Relaxed structures from a DFT study of the step Si-H* + Hf(NMe2)4 → Si-Hf(NMe2)3* + HNMe2 on Si0.5Ge0.5(100)-(2×1), with one H on each dimer atom

They can include metastable forms, forms that only their symmetry keeps from distorting, and reference structures, such as a clean host or a free molecule. Many lattices were held, and may come from another functional. Learned potentials proposed many of the starting structures, and made any amorphous part.

A slab (6 C, 28 Ge, 41 H, 1 Hf, 3 N and 28 Si atoms), relaxed in r2SCAN+rVV10 with the first 32 atoms held:
107
Lattice="11.0667 0 0 0 11.0667 0 0 0 25" pbc="T T F"
H 3.598 0.842 4.765
H 9.121 0.841 4.755
H 4.704 1.916 4.771
H 10.257 1.954 4.786
H 0.807 3.582 4.787
H 6.372 3.599 4.766
H 1.93 4.685 4.779
H 7.483 4.721 4.796
H 9.133 6.326 4.794
H 3.584 6.371 4.75
H 4.724 7.489 4.786
H 10.237 7.505 4.794
H 0.831 9.102 4.799
H 6.342 9.119 4.792
H 1.928 10.234 4.766
H 7.467 10.225 4.768
Ge 2.767 0 5.709
Ge 8.3 0 5.709
Si 0 2.767 5.709
Ge 5.533 2.767 5.709
Ge 2.767 5.533 5.709
Si 8.3 5.533 5.709
Si 0 8.3 5.709
Si 5.533 8.3 5.709
Si 1.383 1.383 7.093
Ge 6.917 1.383 7.093
Si 4.15 4.15 7.093
Ge 9.683 4.15 7.093
Si 1.383 6.917 7.093
Si 6.917 6.917 7.093
Ge 4.15 9.683 7.093
Ge 9.683 9.683 7.093
Si 2.725 2.811 8.424
Si 8.258 8.299 8.439
Ge 11.062 0.047 8.514
Ge 8.329 2.745 8.541
Si 0.056 5.514 8.458
Ge 5.531 5.533 8.479
Ge 2.755 8.276 8.495
Si 5.55 11.043 8.471
Ge 4.12 1.39 9.74
Ge 9.66 6.895 9.745
Si 6.931 4.163 9.825
Si 1.395 9.7 9.808
Si 1.38 4.135 9.89
Ge 6.901 9.651 9.929
Si 9.714 1.406 9.983
Ge 4.158 6.917 9.986
Ge 5.532 2.777 11.138
Si 8.262 5.551 11.124
Ge 11.055 8.321 11.12
Si 2.763 11.059 11.099
Si 0.041 2.777 11.32
Ge 2.743 5.485 11.402
Si 5.538 8.285 11.418
Ge 8.333 11.06 11.38
Si 1.454 1.3 12.555
Ge 9.635 4.245 12.597
Si 6.959 6.795 12.644
Si 4.076 9.779 12.575
Ge 6.833 1.43 12.699
Ge 4.276 4.1 12.749
Ge 1.287 6.99 12.709
Si 9.773 9.617 12.653
Si 0.484 10.626 13.804
Si 4.979 0.447 13.856
Ge 3.251 2.184 13.884
Ge 7.783 3.332 13.904
Si 10.504 6.062 13.902
Ge 8.775 7.801 13.861
Ge 2.244 8.924 13.868
Si 6.061 5.099 14.053
H 0.147 11.037 15.201
H 5.299 11.065 15.246
H 2.807 2.474 15.334
H 8.292 2.944 15.315
H 10.825 5.658 15.307
H 8.348 8.224 15.287
H 2.633 8.683 15.346
H 2.405 5.951 15.638
H 3.884 6.863 15.926
H 5.107 2.597 16.355
C 3.116 6.248 16.425
H 6.621 1.707 16.554
Hf 5.701 5.158 16.79
C 5.89 2.333 17.087
H 1.988 3.902 17.055
N 3.72 5.103 17.073
H 2.587 6.904 17.134
H 8.307 5.765 17.349
H 8.502 7.515 17.281
H 6.484 8.958 17.387
N 6.5 6.855 17.512
N 6.505 3.525 17.644
C 2.765 4.258 17.748
C 7.926 6.713 17.762
H 4.917 8.208 17.754
H 5.407 1.716 17.86
C 5.993 8.14 17.935
H 8.372 2.656 18.102
H 3.264 3.386 18.178
C 7.552 3.21 18.586
H 2.258 4.799 18.561
H 8.157 6.724 18.839
H 7.967 4.12 19.025
H 6.169 8.308 19.009
H 7.173 2.583 19.407

A slab (6 C, 28 Ge, 41 H, 1 Hf, 3 N and 28 Si atoms), relaxed in rev-vdW-DF2 with the first 32 atoms held:
107
Lattice="11.0667 0 0 0 11.0667 0 0 0 25" pbc="T T F"
H 3.598 0.842 4.765
H 9.121 0.841 4.755
H 4.704 1.916 4.771
H 10.257 1.954 4.786
H 0.807 3.582 4.787
H 6.372 3.599 4.766
H 1.93 4.685 4.779
H 7.483 4.721 4.796
H 9.133 6.326 4.794
H 3.584 6.371 4.75
H 4.724 7.489 4.786
H 10.237 7.505 4.794
H 0.831 9.102 4.799
H 6.342 9.119 4.792
H 1.928 10.234 4.766
H 7.467 10.225 4.768
Ge 2.767 0 5.709
Ge 8.3 0 5.709
Si 0 2.767 5.709
Ge 5.533 2.767 5.709
Ge 2.767 5.533 5.709
Si 8.3 5.533 5.709
Si 0 8.3 5.709
Si 5.533 8.3 5.709
Si 1.383 1.383 7.093
Ge 6.917 1.383 7.093
Si 4.15 4.15 7.093
Ge 9.683 4.15 7.093
Si 1.383 6.917 7.093
Si 6.917 6.917 7.093
Ge 4.15 9.683 7.093
Ge 9.683 9.683 7.093
Si 2.721 2.815 8.434
Ge 0 0.051 8.546
Si 0.061 5.516 8.479
Ge 5.538 5.527 8.503
Ge 2.75 8.273 8.526
Si 8.254 8.292 8.456
Si 5.55 11.042 8.496
Ge 8.33 2.746 8.58
Ge 4.114 1.393 9.779
Ge 9.656 6.89 9.794
Si 1.377 4.13 9.916
Si 6.934 4.167 9.887
Si 1.398 9.701 9.865
Si 9.723 1.41 10.035
Ge 4.163 6.913 10.039
Ge 6.899 9.642 9.97
Ge 5.534 2.775 11.218
Si 8.254 5.553 11.205
Ge 11.058 8.319 11.201
Si 2.766 11.057 11.166
Si 0.055 2.778 11.371
Ge 8.342 11.056 11.442
Ge 2.739 5.468 11.467
Si 5.541 8.28 11.493
Si 1.459 1.304 12.627
Si 4.085 9.78 12.647
Ge 9.645 4.239 12.68
Si 6.949 6.792 12.74
Si 9.777 9.625 12.747
Ge 6.845 1.421 12.806
Ge 1.293 6.979 12.819
Ge 4.279 4.103 12.866
Si 0.476 10.651 13.903
Si 4.982 0.426 13.966
Ge 3.245 2.168 14
Ge 7.795 3.335 14.029
Si 10.5 6.055 14.023
Ge 8.765 7.813 13.974
Ge 2.253 8.942 13.979
Si 6.065 5.114 14.192
H 0.131 0.019 15.306
H 8.325 2.934 15.445
H 10.816 5.631 15.438
H 8.328 8.253 15.414
H 5.304 11.014 15.36
H 2.766 2.443 15.457
H 2.669 8.723 15.476
H 2.355 5.905 15.779
H 3.835 6.854 16.027
H 5.092 2.571 16.523
C 3.08 6.231 16.554
H 6.617 1.671 16.723
Hf 5.707 5.164 16.933
H 2.012 3.84 17.207
N 3.716 5.103 17.212
C 5.889 2.317 17.254
H 2.546 6.894 17.267
H 8.504 7.589 17.408
H 6.452 8.993 17.421
H 8.347 5.824 17.526
N 6.506 6.884 17.628
N 6.519 3.52 17.783
H 4.881 8.221 17.785
C 2.779 4.24 17.902
C 7.935 6.781 17.908
C 5.961 8.178 17.993
H 5.411 1.712 18.054
H 8.398 2.642 18.231
H 3.304 3.389 18.363
C 7.582 3.217 18.718
H 2.245 4.791 18.704
H 8.147 6.831 18.996
H 8.013 4.14 19.136
H 6.112 8.392 19.072
H 7.208 2.605 19.565

A slab (6 C, 28 Ge, 41 H, 1 Hf, 3 N and 28 Si atoms), relaxed in PBEsol with the first 32 atoms held:
107
Lattice="11.0667 0 0 0 11.0667 0 0 0 25" pbc="T T F"
H 3.598 0.842 4.765
H 9.121 0.841 4.755
H 4.704 1.916 4.771
H 10.257 1.954 4.786
H 0.807 3.582 4.787
H 6.372 3.599 4.766
H 1.93 4.685 4.779
H 7.483 4.721 4.796
H 9.133 6.326 4.794
H 3.584 6.371 4.75
H 4.724 7.489 4.786
H 10.237 7.505 4.794
H 0.831 9.102 4.799
H 6.342 9.119 4.792
H 1.928 10.234 4.766
H 7.467 10.225 4.768
Ge 2.767 0 5.709
Ge 8.3 0 5.709
Si 0 2.767 5.709
Ge 5.533 2.767 5.709
Ge 2.767 5.533 5.709
Si 8.3 5.533 5.709
Si 0 8.3 5.709
Si 5.533 8.3 5.709
Si 1.383 1.383 7.093
Ge 6.917 1.383 7.093
Si 4.15 4.15 7.093
Ge 9.683 4.15 7.093
Si 1.383 6.917 7.093
Si 6.917 6.917 7.093
Ge 4.15 9.683 7.093
Ge 9.683 9.683 7.093
Si 2.721 2.813 8.422
Si 8.256 8.298 8.441
Ge 11.063 0.05 8.521
Si 0.058 5.513 8.461
Ge 5.535 5.531 8.483
Ge 2.755 8.273 8.504
Si 5.551 11.042 8.476
Ge 8.332 2.744 8.552
Ge 4.117 1.393 9.743
Si 6.935 4.166 9.838
Ge 9.657 6.891 9.755
Si 1.397 9.703 9.82
Si 1.378 4.132 9.892
Ge 6.903 9.651 9.939
Si 9.72 1.407 9.997
Ge 4.165 6.916 9.999
Si 8.259 5.551 11.148
Ge 11.055 8.322 11.134
Si 2.768 11.058 11.114
Ge 5.533 2.78 11.152
Si 0.048 2.776 11.331
Ge 2.746 5.476 11.408
Si 5.546 8.283 11.434
Ge 8.339 11.061 11.396
Si 1.461 1.3 12.569
Ge 9.636 4.237 12.615
Si 4.085 9.778 12.585
Ge 6.839 1.436 12.719
Si 6.953 6.79 12.668
Ge 1.292 6.985 12.718
Si 9.779 9.618 12.675
Ge 4.282 4.104 12.774
Si 0.496 10.623 13.818
Si 4.979 0.451 13.867
Ge 3.257 2.178 13.899
Ge 7.771 3.348 13.933
Si 10.506 6.061 13.909
Ge 8.78 7.796 13.876
Ge 2.252 8.922 13.88
Si 6.055 5.11 14.098
H 0.162 11.037 15.229
H 5.303 0.004 15.273
H 10.834 5.659 15.328
H 8.37 8.202 15.328
H 2.812 2.467 15.359
H 8.27 2.948 15.353
H 2.646 8.663 15.369
H 2.367 6.025 15.77
H 3.892 6.892 16.033
H 5.066 2.646 16.412
C 3.118 6.277 16.55
H 6.583 1.724 16.566
Hf 5.687 5.167 16.837
C 5.873 2.366 17.13
H 1.984 3.882 17.092
N 3.712 5.101 17.145
H 2.626 6.935 17.299
H 8.454 7.534 17.261
H 8.265 5.771 17.37
H 6.419 8.977 17.504
N 6.46 6.865 17.581
N 6.518 3.541 17.677
C 2.764 4.239 17.799
C 7.89 6.734 17.783
H 5.394 1.744 17.918
H 4.857 8.191 17.889
C 5.947 8.129 18.045
H 8.373 2.625 18.116
H 3.27 3.356 18.223
C 7.569 3.217 18.605
H 2.241 4.765 18.626
H 8.163 6.763 18.86
H 8.022 4.132 19.022
H 6.147 8.278 19.128
H 7.187 2.61 19.453
